Relaxed point defects in Ba3In2N4 (C2/c)

Each is one defect in a periodic cell, named by the atoms that it adds and removes. Nearby atoms may have rearranged, and its site needn't be the most stable one. Unless it was free, the lattice is the bulk crystal's, which may come from another functional.

One interstitial Ne atom (Ba18In12N24Ne), relaxed in r2SCAN with the lattice free:
55
Lattice="0.0008 9.7118 -0.0019 -5.8312 -4.8552 -6.2198 -6.3694 14.5647 12.7122" pbc="T T T"
Ba -5.887 -0.929 -4.616
N -7.372 6.708 -3.13
N -4.537 3.03 -3.019
Ba -4.596 6.256 -2.717
N -3.971 -0.75 -2.616
In -2.498 3.733 -2.504
Ba -6.003 1.039 -1.491
In -3.527 8.598 -0.498
N -2.036 4.113 -0.39
N -8.035 8.961 -0.369
Ba -1.445 1.413 -0.29
Ba -7.412 6.256 -0.267
N -1.457 7.891 -0.088
N -7.47 3.029 0.035
N -4.634 6.708 0.144
Ba -4.649 3.474 0.494
N -4.058 10.507 0.525
In -2.567 6.012 0.567
In -8.67 10.843 0.621
Ba -6.118 8.782 1.631
N -2.119 5.65 2.711
In -9.631 5.937 2.708
Ba -1.526 8.33 2.743
In -3.608 10.868 2.668
N -8.22 10.493 2.762
Ba -7.53 13.108 2.823
N -7.592 6.741 3.047
N -4.718 12.747 3.323
Ba -4.731 6.268 3.527
N -4.139 8.969 3.627
In -8.778 8.595 3.712
In -2.647 13.453 3.731
N -10.107 13.785 3.838
Ba -10.737 11.194 3.973
Ba -6.256 10.589 4.794
In -3.677 8.587 5.74
Ba -7.639 16.051 5.75
N -8.267 8.927 5.89
In -9.596 13.449 6.015
N -7.605 12.612 6.334
N -4.826 16.46 6.257
Ba -4.828 13.024 6.639
N -10.785 11.595 6.678
N -4.277 10.413 6.82
Ba -10.845 17.963 6.901
In -8.746 10.791 7.021
N -10.156 15.347 6.965
Ne -6.28 14.938 7.972
Ba -6.272 18.338 7.972
In -9.706 15.698 9.105
N -8.269 20.123 9.128
Ba -7.719 13.021 9.312
N -4.939 12.613 9.62
N -7.718 16.459 9.689
Ba -6.289 20.297 11.153
